Relaxed crystal structures

SrZr(BO3)2 (R-3), relaxed in r2SCAN0:
{"group": "R-3", "cell": {"a": 5.021, "c": 16.631}, "sites": [["Sr", "3a", 0, 0, 0], ["Zr", "3b", 0, 0, 0.5], ["B", "6c", 0, 0, 0.2398], ["O", "18f", 0.0377, 0.4265, 0.9076]]}

Sr7CuZr8(BO3)16 (P1), relaxed in r2SCAN0:
{"group": "P1", "cell": {"a": 9.994, "b": 9.987, "c": 12.399, "alpha": 113.03, "beta": 88.59, "gamma": 59.9}, "sites": [["Cu", "1a", 0.9811, 0.0422, 0.0023], ["Sr", "1a", 0.0022, -0.0123, 0.4991], ["Sr", "1a", -0.004, 0.5192, 0.0002], ["Sr", "1a", -0.0082, 0.5146, 0.502], ["Sr", "1a", 0.5064, -0.0193, -0.0018], ["Sr", "1a", 0.5023, -0.0141, 0.4996], ["Sr", "1a", 0.4861, 0.5202, 0.0027], ["Sr", "1a", 0.4964, 0.512, 0.5013], ["Zr", "1a", 0.2551, 0.0019, 0.2501], ["Zr", "1a", 0.2387, 0.0112, 0.7601], ["Zr", "1a", 0.2575, 0.4836, 0.2448], ["Zr", "1a", 0.2396, 0.4955, 0.7503], ["Zr", "1a", 0.7612, 0.0058, 0.246], ["Zr", "1a", 0.7487, 0.0066, 0.7577], ["Zr", "1a", 0.7526, 0.4941, 0.2444], ["Zr", "1a", 0.7294, 0.501, 0.7501], ["B", "1a", 0.3763, 0.7357, 0.3587], ["B", "1a", 0.1202, 0.2525, 0.1333], ["B", "1a", 0.338, 0.7582, 0.8716], ["B", "1a", 0.1049, 0.2638, 0.6423], ["B", "1a", 0.3903, 0.2334, 0.3595], ["B", "1a", 0.1325, 0.7545, 0.1394], ["B", "1a", 0.3801, 0.2348, 0.8647], ["B", "1a", 0.1223, 0.7602, 0.6439], ["B", "1a", 0.8788, 0.7397, 0.3558], ["B", "1a", 0.6384, 0.2518, 0.1275], ["B", "1a", 0.8628, 0.7366, 0.863], ["B", "1a", 0.611, 0.2564, 0.639], ["B", "1a", 0.8876, 0.2403, 0.3596], ["B", "1a", 0.6322, 0.763, 0.1381], ["B", "1a", 0.8735, 0.2445, 0.8676], ["B", "1a", 0.6161, 0.7665, 0.6446], ["O", "1a", 0.0318, 0.2225, 0.3634], ["O", "1a", 0.4844, 0.7946, 0.1312], ["O", "1a", 0.2607, 0.8887, 0.3616], ["O", "1a", 0.2456, 0.113, 0.1389], ["O", "1a", 0.3715, 0.1067, 0.3582], ["O", "1a", 0.1721, 0.8651, 0.1369], ["O", "1a", 0.0149, 0.2338, 0.8677], ["O", "1a", 0.4658, 0.8017, 0.6416], ["O", "1a", 0.2036, 0.9171, 0.8883], ["O", "1a", 0.2275, 0.1172, 0.6449], ["O", "1a", 0.355, 0.1125, 0.8662], ["O", "1a", 0.1546, 0.8772, 0.6428], ["O", "1a", 0.0298, 0.7006, 0.3598], ["O", "1a", 0.4957, 0.2633, 0.1391], ["O", "1a", 0.2625, 0.3799, 0.361], ["O", "1a", 0.2472, 0.5992, 0.1364], ["O", "1a", 0.3412, 0.6214, 0.3614], ["O", "1a", 0.1369, 0.3824, 0.1384], ["O", "1a", 0.0138, 0.6918, 0.8663], ["O", "1a", 0.467, 0.274, 0.6369], ["O", "1a", 0.2586, 0.3772, 0.8593], ["O", "1a", 0.2406, 0.6081, 0.6404], ["O", "1a", 0.3246, 0.6275, 0.8669], ["O", "1a", 0.1322, 0.3828, 0.6383], ["O", "1a", 0.5345, 0.2179, 0.3602], ["O", "1a", 0.9829, 0.7886, 0.1405], ["O", "1a", 0.7654, 0.8929, 0.357], ["O", "1a", 0.7829, 0.1036, 0.1134], ["O", "1a", 0.8661, 0.1158, 0.3594], ["O", "1a", 0.6696, 0.876, 0.1351], ["O", "1a", 0.5236, 0.2179, 0.8714], ["O", "1a", 0.9735, 0.7924, 0.6405], ["O", "1a", 0.7543, 0.8862, 0.8591], ["O", "1a", 0.7379, 0.1124, 0.6406], ["O", "1a", 0.8601, 0.1172, 0.8757], ["O", "1a", 0.6546, 0.8789, 0.643], ["O", "1a", 0.5263, 0.7018, 0.361], ["O", "1a", 0.9782, 0.2623, 0.1243], ["O", "1a", 0.7622, 0.3855, 0.3587], ["O", "1a", 0.7467, 0.6127, 0.1392], ["O", "1a", 0.8379, 0.6297, 0.3607], ["O", "1a", 0.6402, 0.3907, 0.1345], ["O", "1a", 0.489, 0.7276, 0.8572], ["O", "1a", 0.958, 0.2872, 0.6405], ["O", "1a", 0.7454, 0.3801, 0.8587], ["O", "1a", 0.7311, 0.611, 0.6394], ["O", "1a", 0.8119, 0.6349, 0.8708], ["O", "1a", 0.6305, 0.3822, 0.6382]]}

Sr7MgZr8(BO3)16 (R-3), no spin, relaxed in r2SCAN0:
{"group": "R-3", "cell": {"a": 9.969, "c": 32.947}, "sites": [["Sr", "3a", 0, 0, 0], ["Sr", "9d", 0.5, 0, 0.5], ["Sr", "9e", 0.5, 0, 0], ["Mg", "3b", 0, 0, 0.5], ["Zr", "6c", 0, 0, 0.2488], ["Zr", "18f", 0.0037, 0.5009, 0.2483], ["B", "6c", 0, 0, 0.121], ["B", "6c", 0, 0, 0.3804], ["B", "18f", 0.0001, 0.4994, 0.381], ["B", "18f", 0.0074, 0.503, 0.1223], ["O", "18f", 0.0173, 0.8046, 0.9527], ["O", "18f", 0.0183, 0.3096, 0.4543], ["O", "18f", 0.0186, 0.3062, 0.9527], ["O", "18f", 0.0185, 0.8215, 0.4588], ["O", "18f", 0.0265, 0.8785, 0.6202], ["O", "18f", 0.0288, 0.8798, 0.1217], ["O", "18f", 0.0456, 0.1843, 0.7133], ["O", "18f", 0.0455, 0.1934, 0.2129]]}

Sr7Zr8Sb(BO3)16 (P1), relaxed in r2SCAN0:
{"group": "P1", "cell": {"a": 10.065, "b": 10.064, "c": 12.391, "alpha": 112.47, "beta": 89.27, "gamma": 59.87}, "sites": [["Sb", "1a", 0.9856, 0.0106, -0.0004], ["Sr", "1a", -0.003, 0.0017, 0.4995], ["Sr", "1a", 0.002, 0.5029, 0.0011], ["Sr", "1a", 0, 0.5062, 0.5], ["Sr", "1a", 0.4954, -0.0021, -0.0005], ["Sr", "1a", 0.5039, -0.0018, 0.4995], ["Sr", "1a", 0.4958, 0.5117, -0.0003], ["Sr", "1a", 0.5002, 0.5014, 0.5004], ["Zr", "1a", 0.247, 0.0094, 0.2496], ["Zr", "1a", 0.2499, -0.0023, 0.7491], ["Zr", "1a", 0.2585, 0.5033, 0.2496], ["Zr", "1a", 0.2486, 0.4906, 0.7455], ["Zr", "1a", 0.7538, 0.0066, 0.2494], ["Zr", "1a", 0.7488, -0.0041, 0.7539], ["Zr", "1a", 0.7467, 0.5165, 0.2536], ["Zr", "1a", 0.7466, 0.4925, 0.7495], ["B", "1a", 0.3761, 0.749, 0.3612], ["B", "1a", 0.1264, 0.2774, 0.1423], ["B", "1a", 0.3726, 0.7334, 0.8574], ["B", "1a", 0.1213, 0.2538, 0.6345], ["B", "1a", 0.3843, 0.2392, 0.3568], ["B", "1a", 0.1204, 0.7684, 0.1406], ["B", "1a", 0.3843, 0.2318, 0.8598], ["B", "1a", 0.12, 0.7602, 0.6413], ["B", "1a", 0.8797, 0.7496, 0.3643], ["B", "1a", 0.6295, 0.2689, 0.1372], ["B", "1a", 0.8706, 0.7257, 0.859], ["B", "1a", 0.6203, 0.2545, 0.64], ["B", "1a", 0.8799, 0.2489, 0.3594], ["B", "1a", 0.6168, 0.7767, 0.1406], ["B", "1a", 0.8834, 0.2325, 0.8646], ["B", "1a", 0.6202, 0.759, 0.6433], ["O", "1a", 0.0263, 0.223, 0.3625], ["O", "1a", 0.4709, 0.8023, 0.1337], ["O", "1a", 0.2538, 0.8947, 0.3603], ["O", "1a", 0.2357, 0.1245, 0.1403], ["O", "1a", 0.3584, 0.1183, 0.3569], ["O", "1a", 0.1452, 0.8897, 0.1392], ["O", "1a", 0.0274, 0.2121, 0.8629], ["O", "1a", 0.4739, 0.7857, 0.6387], ["O", "1a", 0.2545, 0.8843, 0.8599], ["O", "1a", 0.2403, 0.1046, 0.6337], ["O", "1a", 0.3584, 0.1092, 0.8562], ["O", "1a", 0.1478, 0.8791, 0.6394], ["O", "1a", 0.0316, 0.7084, 0.3613], ["O", "1a", 0.4857, 0.2889, 0.1424], ["O", "1a", 0.2626, 0.3881, 0.359], ["O", "1a", 0.2435, 0.622, 0.1405], ["O", "1a", 0.352, 0.6277, 0.3635], ["O", "1a", 0.175, 0.3761, 0.1279], ["O", "1a", 0.0249, 0.672, 0.8472], ["O", "1a", 0.4752, 0.2784, 0.6357], ["O", "1a", 0.264, 0.3775, 0.8588], ["O", "1a", 0.2402, 0.6086, 0.636], ["O", "1a", 0.3435, 0.6149, 0.8575], ["O", "1a", 0.155, 0.3659, 0.6272], ["O", "1a", 0.5304, 0.216, 0.3592], ["O", "1a", 0.9747, 0.7913, 0.1394], ["O", "1a", 0.767, 0.902, 0.3651], ["O", "1a", 0.7607, 0.1145, 0.1265], ["O", "1a", 0.8527, 0.1284, 0.3585], ["O", "1a", 0.6465, 0.8962, 0.1418], ["O", "1a", 0.5293, 0.2095, 0.8677], ["O", "1a", 0.9713, 0.7903, 0.6426], ["O", "1a", 0.7588, 0.8795, 0.8623], ["O", "1a", 0.7412, 0.1088, 0.6425], ["O", "1a", 0.8606, 0.1111, 0.8753], ["O", "1a", 0.6488, 0.8795, 0.645], ["O", "1a", 0.5212, 0.7263, 0.3633], ["O", "1a", 0.971, 0.3355, 0.1544], ["O", "1a", 0.7577, 0.398, 0.3623], ["O", "1a", 0.7357, 0.6299, 0.1413], ["O", "1a", 0.8345, 0.647, 0.374], ["O", "1a", 0.65, 0.3933, 0.1391], ["O", "1a", 0.5209, 0.7025, 0.8598], ["O", "1a", 0.9714, 0.2862, 0.6389], ["O", "1a", 0.7587, 0.3694, 0.8573], ["O", "1a", 0.7406, 0.6094, 0.6408], ["O", "1a", 0.8264, 0.623, 0.8719], ["O", "1a", 0.6487, 0.3725, 0.6365]]}

Sr7CrZr8(BO3)16 (P-1), relaxed in r2SCAN0:
{"group": "P-1", "cell": {"a": 9.976, "b": 9.992, "c": 12.318, "alpha": 67.29, "beta": 66.55, "gamma": 60.08}, "sites": [["Sr", "1a", 0, 0, 0], ["Sr", "1b", 0, 0, 0.5], ["Sr", "1c", 0, 0.5, 0], ["Sr", "1d", 0.5, 0, 0], ["Sr", "1e", 0.5, 0.5, 0], ["Sr", "1f", 0.5, 0, 0.5], ["Sr", "1g", 0, 0.5, 0.5], ["Cr", "1h", 0.5, 0.5, 0.5], ["Zr", "2i", 0.2428, 0.2599, 0.2527], ["Zr", "2i", 0.2531, 0.244, 0.7478], ["Zr", "2i", 0.2533, 0.7495, 0.2559], ["Zr", "2i", 0.2539, 0.7439, 0.745], ["B", "2i", 0.1175, 0.1153, 0.6375], ["B", "2i", 0.1186, 0.1203, 0.1442], ["B", "2i", 0.1193, 0.6249, 0.1416], ["B", "2i", 0.1367, 0.6076, 0.6325], ["B", "2i", 0.3762, 0.891, 0.3632], ["B", "2i", 0.3795, 0.378, 0.8581], ["B", "2i", 0.3836, 0.3864, 0.3674], ["B", "2i", 0.3838, 0.8744, 0.8585], ["O", "2i", 0.0117, 0.269, 0.3604], ["O", "2i", 0.0274, 0.253, 0.8602], ["O", "2i", 0.0294, 0.763, 0.3687], ["O", "2i", 0.0296, 0.7586, 0.8585], ["O", "2i", 0.1458, 0.4783, 0.1384], ["O", "2i", 0.1464, 0.9658, 0.6388], ["O", "2i", 0.1483, 0.971, 0.1444], ["O", "2i", 0.1509, 0.4628, 0.6372], ["O", "2i", 0.2378, 0.1438, 0.6362], ["O", "2i", 0.2389, 0.1519, 0.1405], ["O", "2i", 0.2424, 0.6492, 0.1419], ["O", "2i", 0.2571, 0.3506, 0.8613], ["O", "2i", 0.2572, 0.8626, 0.3615], ["O", "2i", 0.2577, 0.3741, 0.3582], ["O", "2i", 0.2637, 0.8442, 0.8598], ["O", "2i", 0.2707, 0.6266, 0.6206], ["O", "2i", 0.3421, 0.0409, 0.366], ["O", "2i", 0.3527, 0.0227, 0.8612], ["O", "2i", 0.3533, 0.5252, 0.859], ["O", "2i", 0.3682, 0.5265, 0.3787], ["O", "2i", 0.4675, 0.245, 0.1397], ["O", "2i", 0.4732, 0.7435, 0.1404], ["O", "2i", 0.4736, 0.7424, 0.6357], ["O", "2i", 0.4758, 0.2273, 0.6344]]}

Sr7ZnZr8(BO3)16 (P1), no spin, relaxed in r2SCAN0:
{"group": "P1", "cell": {"a": 9.997, "b": 9.997, "c": 12.406, "alpha": 113.24, "beta": 88.98, "gamma": 59.95}, "sites": [["Zn", "1a", 0.9773, 0.0545, 0.0006], ["Sr", "1a", 0.0016, -0.01, 0.4996], ["Sr", "1a", -0.0029, 0.5177, 0.0004], ["Sr", "1a", -0.0052, 0.5117, 0.5019], ["Sr", "1a", 0.5068, -0.0173, -0.0009], ["Sr", "1a", 0.5017, -0.0108, 0.4997], ["Sr", "1a", 0.4886, 0.5167, 0.0028], ["Sr", "1a", 0.4973, 0.5087, 0.5008], ["Zr", "1a", 0.2539, 0.001, 0.2491], ["Zr", "1a", 0.2421, 0.0082, 0.7585], ["Zr", "1a", 0.2554, 0.4862, 0.246], ["Zr", "1a", 0.2419, 0.4967, 0.751], ["Zr", "1a", 0.7604, 0.0048, 0.2466], ["Zr", "1a", 0.7488, 0.0057, 0.7575], ["Zr", "1a", 0.7506, 0.4959, 0.2459], ["Zr", "1a", 0.7337, 0.5011, 0.75], ["B", "1a", 0.3762, 0.7367, 0.3586], ["B", "1a", 0.1196, 0.2522, 0.1327], ["B", "1a", 0.347, 0.7539, 0.8684], ["B", "1a", 0.1084, 0.2623, 0.6418], ["B", "1a", 0.3893, 0.2336, 0.3592], ["B", "1a", 0.1311, 0.7543, 0.1397], ["B", "1a", 0.3809, 0.2357, 0.8646], ["B", "1a", 0.1221, 0.7603, 0.6441], ["B", "1a", 0.8787, 0.7399, 0.3574], ["B", "1a", 0.6341, 0.2518, 0.1311], ["B", "1a", 0.8667, 0.738, 0.8635], ["B", "1a", 0.6132, 0.2572, 0.64], ["B", "1a", 0.8868, 0.2405, 0.3596], ["B", "1a", 0.6309, 0.7613, 0.1382], ["B", "1a", 0.8756, 0.2455, 0.8675], ["B", "1a", 0.6174, 0.7653, 0.6441], ["O", "1a", 0.0315, 0.2215, 0.3621], ["O", "1a", 0.4826, 0.7932, 0.1323], ["O", "1a", 0.2598, 0.8889, 0.3614], ["O", "1a", 0.2443, 0.1121, 0.1375], ["O", "1a", 0.3689, 0.108, 0.358], ["O", "1a", 0.1689, 0.8657, 0.1368], ["O", "1a", 0.0183, 0.2313, 0.8666], ["O", "1a", 0.4678, 0.7986, 0.6411], ["O", "1a", 0.2146, 0.9099, 0.8818], ["O", "1a", 0.2303, 0.1151, 0.6435], ["O", "1a", 0.3557, 0.1135, 0.866], ["O", "1a", 0.1533, 0.8777, 0.6424], ["O", "1a", 0.0294, 0.7021, 0.3614], ["O", "1a", 0.4896, 0.2671, 0.1399], ["O", "1a", 0.2625, 0.3809, 0.3614], ["O", "1a", 0.2471, 0.5993, 0.1363], ["O", "1a", 0.3428, 0.6215, 0.3616], ["O", "1a", 0.1352, 0.3831, 0.1394], ["O", "1a", 0.0174, 0.6952, 0.8659], ["O", "1a", 0.4689, 0.2757, 0.6377], ["O", "1a", 0.2597, 0.3788, 0.8602], ["O", "1a", 0.2411, 0.6081, 0.6398], ["O", "1a", 0.3331, 0.6238, 0.8647], ["O", "1a", 0.1364, 0.3809, 0.6381], ["O", "1a", 0.534, 0.2165, 0.3602], ["O", "1a", 0.9817, 0.7873, 0.1423], ["O", "1a", 0.7645, 0.8927, 0.3593], ["O", "1a", 0.7741, 0.1036, 0.1199], ["O", "1a", 0.8641, 0.1175, 0.3608], ["O", "1a", 0.6676, 0.8748, 0.1359], ["O", "1a", 0.5251, 0.2174, 0.8708], ["O", "1a", 0.9729, 0.7923, 0.6425], ["O", "1a", 0.7556, 0.8878, 0.8609], ["O", "1a", 0.7391, 0.1132, 0.6423], ["O", "1a", 0.8601, 0.1205, 0.8783], ["O", "1a", 0.6532, 0.8802, 0.6436], ["O", "1a", 0.5262, 0.7039, 0.3601], ["O", "1a", 0.977, 0.2625, 0.1223], ["O", "1a", 0.7618, 0.3861, 0.3591], ["O", "1a", 0.746, 0.6101, 0.1378], ["O", "1a", 0.8399, 0.6277, 0.3609], ["O", "1a", 0.6413, 0.387, 0.1359], ["O", "1a", 0.4975, 0.7246, 0.8571], ["O", "1a", 0.9611, 0.287, 0.6402], ["O", "1a", 0.7482, 0.3812, 0.8591], ["O", "1a", 0.734, 0.611, 0.639], ["O", "1a", 0.8191, 0.6331, 0.8697], ["O", "1a", 0.6347, 0.381, 0.638]]}

Sr7CuZr8(BO3)16 (P1), relaxed in PBEsol:
{"group": "P1", "cell": {"a": 10.02, "b": 9.991, "c": 12.316, "alpha": 114.37, "beta": 91.33, "gamma": 60.15}, "sites": [["Cu", "1a", 0.9972, 0.0019, 0.0028], ["Sr", "1a", 0.0006, -0.0034, 0.5007], ["Sr", "1a", -0.0022, 0.5004, 0.0002], ["Sr", "1a", 0.0066, 0.5022, 0.4997], ["Sr", "1a", 0.4984, -0.0038, -0.0005], ["Sr", "1a", 0.5053, 0.0004, 0.4994], ["Sr", "1a", 0.5104, 0.5024, -0.001], ["Sr", "1a", 0.4975, 0.5008, 0.5004], ["Zr", "1a", 0.2408, 0.0021, 0.2458], ["Zr", "1a", 0.2661, -0.0036, 0.7521], ["Zr", "1a", 0.242, 0.5048, 0.2444], ["Zr", "1a", 0.2488, 0.5122, 0.7585], ["Zr", "1a", 0.7473, 0.0007, 0.2469], ["Zr", "1a", 0.7577, 0.0038, 0.7574], ["Zr", "1a", 0.75, 0.4894, 0.2442], ["Zr", "1a", 0.7696, 0.4892, 0.7512], ["B", "1a", 0.3798, 0.7398, 0.3561], ["B", "1a", 0.1124, 0.2481, 0.1312], ["B", "1a", 0.4036, 0.7327, 0.8646], ["B", "1a", 0.1321, 0.2568, 0.6403], ["B", "1a", 0.3771, 0.2421, 0.3582], ["B", "1a", 0.1078, 0.7708, 0.1288], ["B", "1a", 0.3887, 0.2489, 0.8641], ["B", "1a", 0.124, 0.7655, 0.6429], ["B", "1a", 0.8771, 0.7372, 0.358], ["B", "1a", 0.6077, 0.2594, 0.1348], ["B", "1a", 0.8873, 0.7564, 0.8703], ["B", "1a", 0.6201, 0.2651, 0.6447], ["B", "1a", 0.8781, 0.2398, 0.3596], ["B", "1a", 0.6144, 0.7562, 0.1378], ["B", "1a", 0.9047, 0.2225, 0.8709], ["B", "1a", 0.6332, 0.7536, 0.6406], ["O", "1a", 0.0244, 0.2192, 0.3605], ["O", "1a", 0.4626, 0.7912, 0.1411], ["O", "1a", 0.2567, 0.8925, 0.3611], ["O", "1a", 0.2428, 0.1097, 0.135], ["O", "1a", 0.3436, 0.125, 0.3605], ["O", "1a", 0.1226, 0.8962, 0.1157], ["O", "1a", 0.0494, 0.2048, 0.867], ["O", "1a", 0.4853, 0.7799, 0.636], ["O", "1a", 0.2954, 0.8853, 0.8647], ["O", "1a", 0.2576, 0.1096, 0.6389], ["O", "1a", 0.3659, 0.1245, 0.8637], ["O", "1a", 0.1555, 0.8825, 0.6387], ["O", "1a", 0.0249, 0.7127, 0.3614], ["O", "1a", 0.4575, 0.2889, 0.1305], ["O", "1a", 0.2592, 0.3942, 0.3597], ["O", "1a", 0.2344, 0.6326, 0.1386], ["O", "1a", 0.3491, 0.621, 0.359], ["O", "1a", 0.1223, 0.3865, 0.142], ["O", "1a", 0.0271, 0.7557, 0.8835], ["O", "1a", 0.4694, 0.297, 0.6451], ["O", "1a", 0.2621, 0.4016, 0.8719], ["O", "1a", 0.2433, 0.6141, 0.6407], ["O", "1a", 0.3652, 0.6181, 0.8623], ["O", "1a", 0.1515, 0.3843, 0.6407], ["O", "1a", 0.5267, 0.2118, 0.3624], ["O", "1a", 0.9642, 0.7857, 0.135], ["O", "1a", 0.7555, 0.8869, 0.36], ["O", "1a", 0.7267, 0.1092, 0.1334], ["O", "1a", 0.8558, 0.1157, 0.3621], ["O", "1a", 0.6469, 0.8727, 0.1353], ["O", "1a", 0.5378, 0.2223, 0.8614], ["O", "1a", 0.9751, 0.7938, 0.6408], ["O", "1a", 0.7554, 0.8946, 0.8672], ["O", "1a", 0.741, 0.1119, 0.6403], ["O", "1a", 0.882, 0.1031, 0.8861], ["O", "1a", 0.6615, 0.8754, 0.6404], ["O", "1a", 0.5301, 0.7094, 0.3549], ["O", "1a", 0.9719, 0.2504, 0.119], ["O", "1a", 0.7526, 0.3876, 0.3611], ["O", "1a", 0.7346, 0.5988, 0.1284], ["O", "1a", 0.8513, 0.6142, 0.3587], ["O", "1a", 0.6347, 0.3825, 0.1383], ["O", "1a", 0.5557, 0.6944, 0.873], ["O", "1a", 0.9859, 0.2762, 0.638], ["O", "1a", 0.7823, 0.361, 0.8589], ["O", "1a", 0.7543, 0.6034, 0.6397], ["O", "1a", 0.8818, 0.6148, 0.8571], ["O", "1a", 0.654, 0.3814, 0.641]]}

Sr7Zr8Sb(BO3)16 (P-1), relaxed in PBEsol:
{"group": "P-1", "cell": {"a": 10.072, "b": 10.087, "c": 12.36, "alpha": 89.36, "beta": 66.57, "gamma": 60.08}, "sites": [["Sr", "1a", 0, 0, 0], ["Sr", "1b", 0, 0, 0.5], ["Sr", "1c", 0, 0.5, 0], ["Sr", "1d", 0.5, 0, 0], ["Sr", "1e", 0.5, 0.5, 0], ["Sr", "1f", 0.5, 0, 0.5], ["Sr", "1g", 0, 0.5, 0.5], ["Zr", "2i", 0.0049, 0.7391, 0.2502], ["Zr", "2i", 0.012, 0.239, 0.2465], ["Zr", "2i", 0.4939, 0.7548, 0.7476], ["Zr", "2i", 0.4959, 0.2559, 0.7502], ["Sb", "1h", 0.5, 0.5, 0.5], ["B", "2i", 0.2258, 0.9022, 0.6407], ["B", "2i", 0.2344, 0.395, 0.639], ["B", "2i", 0.2471, 0.3748, 0.1393], ["B", "2i", 0.2474, 0.873, 0.135], ["B", "2i", 0.2554, 0.6241, 0.8596], ["B", "2i", 0.2596, 0.1218, 0.8572], ["B", "2i", 0.2679, 0.6146, 0.3626], ["B", "2i", 0.2713, 0.1128, 0.3602], ["O", "2i", 0.1045, 0.6525, 0.8637], ["O", "2i", 0.1095, 0.1498, 0.8598], ["O", "2i", 0.1115, 0.5416, 0.6394], ["O", "2i", 0.1228, 0.0499, 0.6274], ["O", "2i", 0.1239, 0.139, 0.3602], ["O", "2i", 0.126, 0.5211, 0.1364], ["O", "2i", 0.1256, 0.6313, 0.3589], ["O", "2i", 0.1381, 0.0204, 0.1268], ["O", "2i", 0.172, 0.8007, 0.6519], ["O", "2i", 0.2096, 0.2728, 0.6408], ["O", "2i", 0.2122, 0.7569, 0.1381], ["O", "2i", 0.2251, 0.2513, 0.1358], ["O", "2i", 0.2827, 0.7449, 0.8607], ["O", "2i", 0.2841, 0.2443, 0.8608], ["O", "2i", 0.2878, 0.7398, 0.3627], ["O", "2i", 0.2943, 0.2358, 0.3678], ["O", "2i", 0.3758, 0.4764, 0.8608], ["O", "2i", 0.3795, 0.8609, 0.638], ["O", "2i", 0.3811, 0.9733, 0.8566], ["O", "2i", 0.3879, 0.368, 0.6322], ["O", "2i", 0.3911, 0.469, 0.3684], ["O", "2i", 0.3934, 0.3518, 0.1408], ["O", "2i", 0.3938, 0.9632, 0.3574], ["O", "2i", 0.3991, 0.8389, 0.1337]]}

Sr7Zr8Sn(BO3)16 (R-3), relaxed in r2SCAN0:
{"group": "R-3", "cell": {"a": 10.04, "c": 33.228}, "sites": [["Sr", "3a", 0, 0, 0], ["Sr", "9d", 0.5, 0, 0.5], ["Sr", "9e", 0.5, 0, 0], ["Zr", "6c", 0, 0, 0.25], ["Zr", "18f", 0, 0.4997, 0.2499], ["Sn", "3b", 0, 0, 0.5], ["B", "6c", 0, 0, 0.12], ["B", "6c", 0, 0, 0.3802], ["B", "18f", 0, 0.5002, 0.6199], ["B", "18f", 0.0001, 0.4996, 0.8799], ["O", "18f", 0.019, 0.213, 0.4541], ["O", "18f", 0.0189, 0.2133, 0.9538], ["O", "18f", 0.019, 0.7124, 0.4537], ["O", "18f", 0.0186, 0.7133, 0.9538], ["O", "18f", 0.0281, 0.1479, 0.1206], ["O", "18f", 0.0277, 0.1478, 0.6204], ["O", "18f", 0.0464, 0.8607, 0.2128], ["O", "18f", 0.0469, 0.8614, 0.7128]]}

Sr7LuZr8(BO3)16 (P1), relaxed in r2SCAN0:
{"group": "P1", "cell": {"a": 10.014, "b": 9.969, "c": 12.473, "alpha": 113.52, "beta": 89.79, "gamma": 59.88}, "sites": [["Lu", "1a", 0.9984, 0.0006, -0.0015], ["Sr", "1a", -0.0018, 0.0047, 0.5015], ["Sr", "1a", 0.005, 0.4962, -0.001], ["Sr", "1a", -0.0072, 0.5004, 0.5026], ["Sr", "1a", 0.4965, 0.0087, -0.0021], ["Sr", "1a", 0.5011, 0.007, 0.5033], ["Sr", "1a", 0.5033, 0.4912, -0.0037], ["Sr", "1a", 0.5029, 0.4944, 0.5014], ["Zr", "1a", 0.2517, -0.0048, 0.2465], ["Zr", "1a", 0.2457, 0.0011, 0.7509], ["Zr", "1a", 0.2507, 0.5005, 0.2503], ["Zr", "1a", 0.2502, 0.504, 0.7521], ["Zr", "1a", 0.7488, -0.0025, 0.2463], ["Zr", "1a", 0.7503, -0.0003, 0.7522], ["Zr", "1a", 0.7503, 0.5014, 0.2487], ["Zr", "1a", 0.7494, 0.5044, 0.7539], ["B", "1a", 0.3817, 0.7375, 0.3586], ["B", "1a", 0.121, 0.2525, 0.1357], ["B", "1a", 0.3722, 0.7474, 0.8673], ["B", "1a", 0.121, 0.2623, 0.6409], ["B", "1a", 0.3772, 0.2389, 0.3578], ["B", "1a", 0.1177, 0.7615, 0.1346], ["B", "1a", 0.3748, 0.2428, 0.8651], ["B", "1a", 0.1174, 0.7607, 0.64], ["B", "1a", 0.8829, 0.7373, 0.3555], ["B", "1a", 0.6279, 0.2576, 0.1384], ["B", "1a", 0.8804, 0.7486, 0.8683], ["B", "1a", 0.6247, 0.2584, 0.6395], ["B", "1a", 0.8791, 0.2377, 0.3571], ["B", "1a", 0.6208, 0.7577, 0.1358], ["B", "1a", 0.8817, 0.2401, 0.8682], ["B", "1a", 0.6112, 0.7644, 0.643], ["O", "1a", 0.0277, 0.2071, 0.3579], ["O", "1a", 0.4742, 0.7815, 0.1351], ["O", "1a", 0.2593, 0.8844, 0.3574], ["O", "1a", 0.2444, 0.1074, 0.1371], ["O", "1a", 0.3493, 0.1183, 0.3583], ["O", "1a", 0.1381, 0.8841, 0.1249], ["O", "1a", 0.0266, 0.2211, 0.8622], ["O", "1a", 0.4656, 0.7817, 0.643], ["O", "1a", 0.2381, 0.9004, 0.8777], ["O", "1a", 0.2395, 0.1103, 0.6387], ["O", "1a", 0.3388, 0.1272, 0.8657], ["O", "1a", 0.136, 0.8897, 0.6438], ["O", "1a", 0.0281, 0.7159, 0.3582], ["O", "1a", 0.4811, 0.2812, 0.1452], ["O", "1a", 0.2561, 0.3904, 0.3616], ["O", "1a", 0.2406, 0.6179, 0.1393], ["O", "1a", 0.3546, 0.6178, 0.362], ["O", "1a", 0.1433, 0.3791, 0.1405], ["O", "1a", 0.0242, 0.7383, 0.8768], ["O", "1a", 0.4728, 0.2943, 0.6415], ["O", "1a", 0.2574, 0.3918, 0.8616], ["O", "1a", 0.2446, 0.6177, 0.6438], ["O", "1a", 0.3541, 0.6198, 0.8646], ["O", "1a", 0.1535, 0.3791, 0.6386], ["O", "1a", 0.5257, 0.2103, 0.3591], ["O", "1a", 0.9718, 0.7838, 0.1362], ["O", "1a", 0.7591, 0.884, 0.3547], ["O", "1a", 0.7617, 0.1047, 0.1277], ["O", "1a", 0.8471, 0.1209, 0.3594], ["O", "1a", 0.6467, 0.8791, 0.1338], ["O", "1a", 0.5183, 0.2168, 0.8767], ["O", "1a", 0.9787, 0.7719, 0.6301], ["O", "1a", 0.7543, 0.8944, 0.8724], ["O", "1a", 0.7438, 0.103, 0.6293], ["O", "1a", 0.8653, 0.1215, 0.8863], ["O", "1a", 0.63, 0.8869, 0.6386], ["O", "1a", 0.5285, 0.7139, 0.3604], ["O", "1a", 0.9779, 0.2647, 0.1255], ["O", "1a", 0.7599, 0.3895, 0.3599], ["O", "1a", 0.7439, 0.609, 0.1352], ["O", "1a", 0.8585, 0.6146, 0.3565], ["O", "1a", 0.6455, 0.385, 0.1403], ["O", "1a", 0.5192, 0.7242, 0.863], ["O", "1a", 0.9724, 0.2932, 0.6379], ["O", "1a", 0.7583, 0.3798, 0.859], ["O", "1a", 0.7357, 0.6166, 0.6434], ["O", "1a", 0.8668, 0.6145, 0.8594], ["O", "1a", 0.6543, 0.3787, 0.6399]]}
